Relaxed structures: NaInP

In NaInP, one P atom in 12 was replaced by Si, Ge or Pb. All runs used one cell of 36 atoms, in which the atoms and the lattice relaxed.

NaInP (C2/m), relaxed in r2SCAN:
{"group": "C2/m", "cell": {"a": 10.308, "b": 4.117, "c": 7.272, "beta": 101.46}, "sites": [["In", "4i", 0.1208, 0.5, 0.9385], ["Na", "4i", 0.1254, 0, 0.3456], ["P", "4i", 0.1806, 0, 0.7519]]}

NaInP (C2/m), relaxed in PBEsol:
{"group": "C2/m", "cell": {"a": 10.256, "b": 4.089, "c": 7.245, "beta": 101.55}, "sites": [["In", "4i", 0.1211, 0.5, 0.9393], ["Na", "4i", 0.1244, 0, 0.3443], ["P", "4i", 0.1803, 0, 0.7508]]}

NaInP (C2/m), relaxed in r2SCAN+rVV10:
{"group": "C2/m", "cell": {"a": 10.256, "b": 4.095, "c": 7.236, "beta": 101.58}, "sites": [["In", "4i", 0.1206, 0.5, 0.9379], ["Na", "4i", 0.1247, 0, 0.3442], ["P", "4i", 0.1805, 0, 0.75]]}

NaInP (C2/m), relaxed in HSE06:
{"group": "C2/m", "cell": {"a": 10.294, "b": 4.113, "c": 7.296, "beta": 101.31}, "sites": [["In", "4i", 0.1212, 0.5, 0.939], ["Na", "4i", 0.1258, 0, 0.348], ["P", "4i", 0.1804, 0, 0.753]]}

Si substituting for P in NaInP (C2/m), 1 in 12, relaxed in r2SCAN:
36
Lattice="-3.73 6.229 -7.0755 -3.73 -6.229 -7.0755 -10.3587 0 -0.0027" pbc="T T T"
In -13.979 0 -13.713
P -9.717 0 -12.391
Na -6.687 0 -11.811
Na -11.833 -2.098 -11.711
Na -11.833 2.098 -11.711
Na -14.891 -2.102 -9.521
Na -9.746 0 -9.513
Na -14.891 2.102 -9.521
Si -6.694 0 -8.901
P -6.683 -4.184 -8.811
P -11.868 -2.079 -8.79
P -11.868 2.079 -8.79
P -6.683 4.184 -8.811
In -12.757 -4.165 -7.5
In -7.538 -2.061 -7.543
In -12.741 0 -7.473
In -7.538 2.061 -7.543
In -12.757 4.165 -7.5
In -5.13 0 -6.69
In -5.087 -4.161 -6.631
In -10.227 -2.104 -6.633
In -10.227 2.104 -6.633
In -5.087 4.161 -6.631
P -11.091 0 -5.353
P -11.147 -4.158 -5.324
P -5.934 -2.09 -5.305
P -5.934 2.09 -5.305
P -11.147 4.158 -5.324
Na -8.058 0 -4.665
Na -2.946 -2.085 -4.631
Na -2.946 2.085 -4.631
Na -5.964 -2.075 -2.418
Na -11.163 0 -2.443
Na -5.964 2.075 -2.418
P -8.137 0 -1.757
In -3.846 0 -0.423

Si substituting for P in NaInP (C2/m), 1 in 12, relaxed in PBEsol:
36
Lattice="-3.7112 6.1895 -7.0287 -3.7112 -6.1895 -7.0287 -10.323 0 0.006" pbc="T T T"
In -13.922 0 -13.62
P -9.67 0 -12.297
Na -6.664 0 -11.741
Na -11.791 -2.085 -11.64
Na -11.791 2.085 -11.64
Na -14.825 -2.086 -9.435
Na -9.698 0 -9.432
Na -14.825 2.086 -9.435
Si -6.67 0 -8.85
P -6.656 -4.157 -8.759
P -6.656 4.157 -8.759
P -11.822 -2.067 -8.734
P -11.822 2.067 -8.734
In -7.506 -2.052 -7.481
In -7.506 2.052 -7.481
In -12.706 -4.14 -7.439
In -12.688 0 -7.41
In -12.706 4.14 -7.439
In -5.063 -4.137 -6.593
In -10.187 -2.094 -6.587
In -5.101 0 -6.649
In -10.187 2.094 -6.587
In -5.063 4.137 -6.593
P -11.106 -4.134 -5.272
P -5.906 -2.076 -5.264
P -11.042 0 -5.303
P -5.906 2.076 -5.264
P -11.106 4.134 -5.272
Na -2.936 -2.073 -4.611
Na -8.033 0 -4.643
Na -2.936 2.073 -4.611
Na -5.934 -2.064 -2.39
Na -11.114 0 -2.409
Na -5.934 2.064 -2.39
P -8.106 0 -1.749
In -3.834 0 -0.411

Si substituting for P in NaInP (C2/m), 1 in 12, relaxed in r2SCAN+rVV10:
36
Lattice="-3.7036 6.1979 -7.0311 -3.7036 -6.1979 -7.0311 -10.3074 0 0.009" pbc="T T T"
In -13.894 0 -13.614
P -9.657 0 -12.296
Na -6.645 0 -11.751
Na -11.767 -2.088 -11.64
Na -11.767 2.088 -11.64
Na -14.8 -2.096 -9.438
Na -9.686 0 -9.437
Na -14.8 2.096 -9.438
Si -6.651 0 -8.859
P -6.638 -4.163 -8.766
P -6.638 4.163 -8.766
P -11.8 -2.069 -8.74
P -11.8 2.069 -8.74
In -7.493 -2.051 -7.496
In -7.493 2.051 -7.496
In -12.687 -4.144 -7.446
In -12.672 0 -7.42
In -12.687 4.144 -7.446
In -5.054 -4.14 -6.583
In -10.167 -2.095 -6.581
In -5.097 0 -6.644
In -10.167 2.095 -6.581
In -5.054 4.14 -6.583
P -11.086 -4.137 -5.267
P -5.9 -2.079 -5.256
P -11.029 0 -5.298
P -5.9 2.079 -5.256
P -11.086 4.137 -5.267
Na -2.928 -2.072 -4.611
Na -8.018 0 -4.639
Na -2.928 2.072 -4.611
Na -5.928 -2.064 -2.388
Na -11.1 0 -2.407
Na -5.928 2.064 -2.388
P -8.094 0 -1.751
In -3.828 0 -0.42

Si substituting for P in NaInP (C2/m), 1 in 12, relaxed in HSE06:
36
Lattice="-3.7245 6.2219 -7.1278 -3.7245 -6.2219 -7.1278 -10.3253 0 -0.0123" pbc="T T T"
In -13.954 0 -13.826
P -9.697 0 -12.497
Na -6.675 0 -11.873
Na -11.805 -2.095 -11.782
Na -11.805 2.095 -11.782
Na -14.853 -2.095 -9.624
Na -9.72 0 -9.614
Na -14.853 2.095 -9.624
Si -6.68 0 -8.965
P -6.673 -4.18 -8.871
P -11.843 -2.077 -8.856
P -11.843 2.077 -8.856
P -6.673 4.18 -8.871
In -12.719 -4.158 -7.558
In -7.512 -2.062 -7.598
In -7.512 2.062 -7.598
In -12.719 4.158 -7.558
In -12.701 0 -7.538
In -5.082 -4.156 -6.685
In -10.207 -2.099 -6.695
In -5.125 0 -6.733
In -10.207 2.099 -6.695
In -5.082 4.156 -6.685
P -11.105 -4.151 -5.379
P -5.917 -2.088 -5.351
P -11.056 0 -5.407
P -5.917 2.088 -5.351
P -11.105 4.151 -5.379
Na -8.037 0 -4.679
Na -2.942 -2.089 -4.643
Na -2.942 2.089 -4.643
Na -5.947 -2.074 -2.462
Na -11.132 0 -2.492
Na -5.947 2.074 -2.462
P -8.122 0 -1.766
In -3.832 0 -0.428

Ge substituting for P in NaInP (C2/m), 1 in 12, relaxed in r2SCAN:
36
Lattice="-3.7304 6.2341 -7.0784 -3.7304 -6.2341 -7.0784 -10.36 0 -0.0026" pbc="T T T"
In -13.98 0 -13.716
P -9.718 0 -12.396
Na -6.691 0 -11.853
Na -11.834 -2.099 -11.713
Na -11.834 2.099 -11.713
Na -14.888 -2.115 -9.523
Na -9.751 0 -9.516
Na -14.888 2.115 -9.523
Ge -6.69 0 -8.963
P -6.684 -4.189 -8.811
P -11.868 -2.081 -8.791
P -11.868 2.081 -8.791
P -6.684 4.189 -8.811
In -12.758 -4.166 -7.501
In -7.538 -2.069 -7.54
In -12.743 0 -7.474
In -7.538 2.069 -7.54
In -12.758 4.166 -7.501
In -5.13 0 -6.689
In -5.088 -4.164 -6.632
In -10.228 -2.105 -6.631
In -10.228 2.105 -6.631
In -5.088 4.164 -6.632
P -11.093 0 -5.353
P -11.149 -4.162 -5.325
P -5.935 -2.091 -5.305
P -5.935 2.091 -5.305
P -11.149 4.162 -5.325
Na -8.06 0 -4.661
Na -2.947 -2.089 -4.629
Na -2.947 2.089 -4.629
Na -5.964 -2.078 -2.417
Na -11.167 0 -2.441
Na -5.964 2.078 -2.417
P -8.14 0 -1.753
In -3.847 0 -0.421

Ge substituting for P in NaInP (C2/m), 1 in 12, relaxed in PBEsol:
36
Lattice="-3.7119 6.1948 -7.0321 -3.7119 -6.1948 -7.0321 -10.3245 0 0.0058" pbc="T T T"
In -13.923 0 -13.625
P -9.671 0 -12.303
Na -6.668 0 -11.793
Na -11.793 -2.087 -11.642
Na -11.793 2.087 -11.642
Na -14.819 -2.103 -9.438
Na -9.709 0 -9.436
Na -14.819 2.103 -9.438
Ge -6.667 0 -8.917
P -6.658 -4.163 -8.759
P -6.658 4.163 -8.759
P -11.822 -2.069 -8.735
P -11.822 2.069 -8.735
In -7.507 -2.058 -7.478
In -7.507 2.058 -7.478
In -12.707 -4.141 -7.441
In -12.691 0 -7.412
In -12.707 4.141 -7.441
In -5.103 0 -6.65
In -5.065 -4.138 -6.595
In -10.188 -2.095 -6.585
In -10.188 2.095 -6.585
In -5.065 4.138 -6.595
P -11.109 -4.139 -5.272
P -5.907 -2.076 -5.264
P -11.045 0 -5.302
P -5.907 2.076 -5.264
P -11.109 4.139 -5.272
Na -2.937 -2.077 -4.608
Na -8.036 0 -4.639
Na -2.937 2.077 -4.608
Na -5.934 -2.068 -2.388
Na -11.119 0 -2.407
Na -5.934 2.068 -2.388
P -8.109 0 -1.744
In -3.834 0 -0.409

Ge substituting for P in NaInP (C2/m), 1 in 12, relaxed in r2SCAN+rVV10:
36
Lattice="-3.7041 6.2019 -7.0337 -3.7041 -6.2019 -7.0337 -10.3079 0 0.0084" pbc="T T T"
In -13.895 0 -13.618
P -9.658 0 -12.3
Na -6.648 0 -11.791
Na -11.767 -2.087 -11.642
Na -11.767 2.087 -11.642
Na -14.796 -2.107 -9.441
Na -9.69 0 -9.44
Na -14.796 2.107 -9.441
Ge -6.646 0 -8.92
P -6.64 -4.167 -8.766
P -6.64 4.167 -8.766
P -11.798 -2.07 -8.74
P -11.798 2.07 -8.74
In -7.493 -2.057 -7.492
In -7.493 2.057 -7.492
In -12.688 -4.145 -7.448
In -12.673 0 -7.421
In -12.688 4.145 -7.448
In -5.055 -4.143 -6.584
In -10.167 -2.095 -6.578
In -5.096 0 -6.642
In -10.167 2.095 -6.578
In -5.055 4.143 -6.584
P -11.089 -4.141 -5.268
P -5.901 -2.08 -5.256
P -11.032 0 -5.297
P -5.901 2.08 -5.256
P -11.089 4.141 -5.268
Na -2.928 -2.077 -4.609
Na -8.02 0 -4.637
Na -2.928 2.077 -4.609
Na -5.928 -2.067 -2.386
Na -11.104 0 -2.406
Na -5.928 2.067 -2.386
P -8.095 0 -1.748
In -3.828 0 -0.418

Ge substituting for P in NaInP (C2/m), 1 in 12, relaxed in HSE06:
36
Lattice="-3.7253 6.2277 -7.1317 -3.7253 -6.2277 -7.1317 -10.3282 0 -0.0119" pbc="T T T"
In -13.955 0 -13.831
P -9.699 0 -12.503
Na -6.679 0 -11.926
Na -11.808 -2.097 -11.786
Na -11.808 2.097 -11.786
Na -14.848 -2.115 -9.627
Na -9.737 0 -9.619
Na -14.848 2.115 -9.627
Ge -6.681 0 -9.028
P -6.674 -4.187 -8.872
P -11.846 -2.079 -8.857
P -11.846 2.079 -8.857
P -6.674 4.187 -8.872
In -12.721 -4.16 -7.559
In -7.513 -2.072 -7.594
In -7.513 2.072 -7.594
In -12.721 4.16 -7.559
In -12.707 0 -7.54
In -5.083 -4.159 -6.686
In -10.21 -2.099 -6.694
In -5.126 0 -6.732
In -10.21 2.099 -6.694
In -5.083 4.159 -6.686
P -11.107 -4.156 -5.38
P -5.918 -2.089 -5.352
P -11.06 0 -5.408
P -5.918 2.089 -5.352
P -11.107 4.156 -5.38
Na -8.04 0 -4.675
Na -2.943 -2.094 -4.641
Na -2.943 2.094 -4.641
Na -5.948 -2.078 -2.46
Na -11.137 0 -2.491
Na -5.948 2.078 -2.46
P -8.125 0 -1.761
In -3.832 0 -0.426

Pb substituting for P in NaInP (C2/m), 1 in 12, relaxed in r2SCAN:
36
Lattice="-3.7428 6.2702 -7.1168 -3.7428 -6.2702 -7.1168 -10.3928 0 -0.0035" pbc="T T T"
In -14.015 0 -13.786
P -9.755 0 -12.474
Na -6.719 0 -12.196
Na -11.872 -2.114 -11.768
Na -11.872 2.114 -11.768
Na -14.86 -2.242 -9.588
Na -9.908 0 -9.592
Na -14.86 2.242 -9.588
Pb -6.725 0 -9.24
P -6.703 -4.23 -8.834
P -11.907 -2.085 -8.818
P -11.907 2.085 -8.818
P -6.703 4.23 -8.834
In -12.792 -4.175 -7.536
In -7.568 -2.135 -7.53
In -12.794 0 -7.485
In -7.568 2.135 -7.53
In -12.792 4.175 -7.536
In -5.106 -4.182 -6.661
In -5.143 0 -6.689
In -5.106 4.182 -6.661
In -10.261 -2.115 -6.643
In -10.261 2.115 -6.643
P -11.187 -4.189 -5.356
P -11.122 0 -5.37
P -11.187 4.189 -5.356
P -5.954 -2.106 -5.315
P -5.954 2.106 -5.315
Na -8.083 0 -4.663
Na -2.963 -2.123 -4.628
Na -2.963 2.123 -4.628
Na -5.98 -2.105 -2.413
Na -11.215 0 -2.444
Na -5.98 2.105 -2.413
P -8.172 0 -1.736
In -3.854 0 -0.413

Pb substituting for P in NaInP (C2/m), 1 in 12, relaxed in PBEsol:
36
Lattice="-3.724 6.2317 -7.0662 -3.724 -6.2317 -7.0662 -10.3547 0 0.004" pbc="T T T"
In -13.955 0 -13.686
P -9.698 0 -12.372
Na -6.694 0 -12.14
Na -11.827 -2.101 -11.692
Na -11.827 2.101 -11.692
Na -14.787 -2.23 -9.494
Na -9.863 0 -9.502
Na -14.787 2.23 -9.494
Pb -6.701 0 -9.198
P -6.68 -4.202 -8.775
P -11.855 -2.072 -8.758
P -11.855 2.072 -8.758
P -6.68 4.202 -8.775
In -12.738 -4.148 -7.473
In -7.536 -2.118 -7.466
In -7.536 2.118 -7.466
In -12.738 4.148 -7.473
In -12.74 0 -7.42
In -5.118 0 -6.653
In -5.083 -4.154 -6.621
In -10.22 -2.104 -6.591
In -10.22 2.104 -6.591
In -5.083 4.154 -6.621
P -11.146 -4.167 -5.3
P -5.924 -2.089 -5.273
P -11.075 0 -5.316
P -5.924 2.089 -5.273
P -11.146 4.167 -5.3
Na -2.953 -2.114 -4.603
Na -8.059 0 -4.637
Na -2.953 2.114 -4.603
Na -5.95 -2.095 -2.384
Na -11.167 0 -2.407
Na -5.95 2.095 -2.384
P -8.143 0 -1.723
In -3.838 0 -0.398

Pb substituting for P in NaInP (C2/m), 1 in 12, relaxed in r2SCAN+rVV10:
36
Lattice="-3.7151 6.2376 -7.0677 -3.7151 -6.2376 -7.0677 -10.3383 0 0.0083" pbc="T T T"
In -13.926 0 -13.678
P -9.687 0 -12.368
Na -6.673 0 -12.13
Na -11.802 -2.101 -11.691
Na -11.802 2.101 -11.691
Na -14.768 -2.235 -9.497
Na -9.84 0 -9.503
Na -14.768 2.235 -9.497
Pb -6.678 0 -9.195
P -6.659 -4.207 -8.783
P -11.833 -2.075 -8.763
P -11.833 2.075 -8.763
P -6.659 4.207 -8.783
In -12.718 -4.153 -7.478
In -7.52 -2.12 -7.477
In -7.52 2.12 -7.477
In -12.718 4.153 -7.478
In -12.722 0 -7.429
In -5.071 -4.16 -6.609
In -10.198 -2.105 -6.587
In -5.11 0 -6.642
In -10.198 2.105 -6.587
In -5.071 4.16 -6.609
P -11.124 -4.167 -5.294
P -5.916 -2.094 -5.263
P -11.058 0 -5.313
P -5.916 2.094 -5.263
P -11.124 4.167 -5.294
Na -2.942 -2.108 -4.606
Na -8.04 0 -4.635
Na -2.942 2.108 -4.606
Na -5.942 -2.094 -2.38
Na -11.148 0 -2.405
Na -5.942 2.094 -2.38
P -8.128 0 -1.728
In -3.835 0 -0.407

Pb substituting for P in NaInP (C2/m), 1 in 12, relaxed in HSE06:
36
Lattice="-3.7372 6.2636 -7.1684 -3.7372 -6.2636 -7.1684 -10.3596 0 -0.0127" pbc="T T T"
In -13.986 0 -13.899
P -9.737 0 -12.576
Na -6.707 0 -12.262
Na -11.845 -2.114 -11.84
Na -11.845 2.114 -11.84
Na -14.82 -2.244 -9.688
Na -9.901 0 -9.694
Na -14.82 2.244 -9.688
Pb -6.72 0 -9.296
P -6.69 -4.228 -8.894
P -11.886 -2.085 -8.881
P -11.886 2.085 -8.881
P -6.69 4.228 -8.894
In -12.752 -4.172 -7.59
In -7.538 -2.138 -7.58
In -12.759 0 -7.551
In -7.538 2.138 -7.58
In -12.752 4.172 -7.59
In -5.1 -4.181 -6.713
In -10.241 -2.109 -6.709
In -5.141 0 -6.727
In -10.241 2.109 -6.709
In -5.1 4.181 -6.713
P -11.14 -4.183 -5.41
P -5.935 -2.107 -5.359
P -11.089 0 -5.43
P -5.935 2.107 -5.359
P -11.14 4.183 -5.41
Na -8.062 0 -4.676
Na -2.957 -2.136 -4.64
Na -2.957 2.136 -4.64
Na -5.961 -2.109 -2.455
Na -11.184 0 -2.496
Na -5.961 2.109 -2.455
P -8.157 0 -1.744
In -3.838 0 -0.421
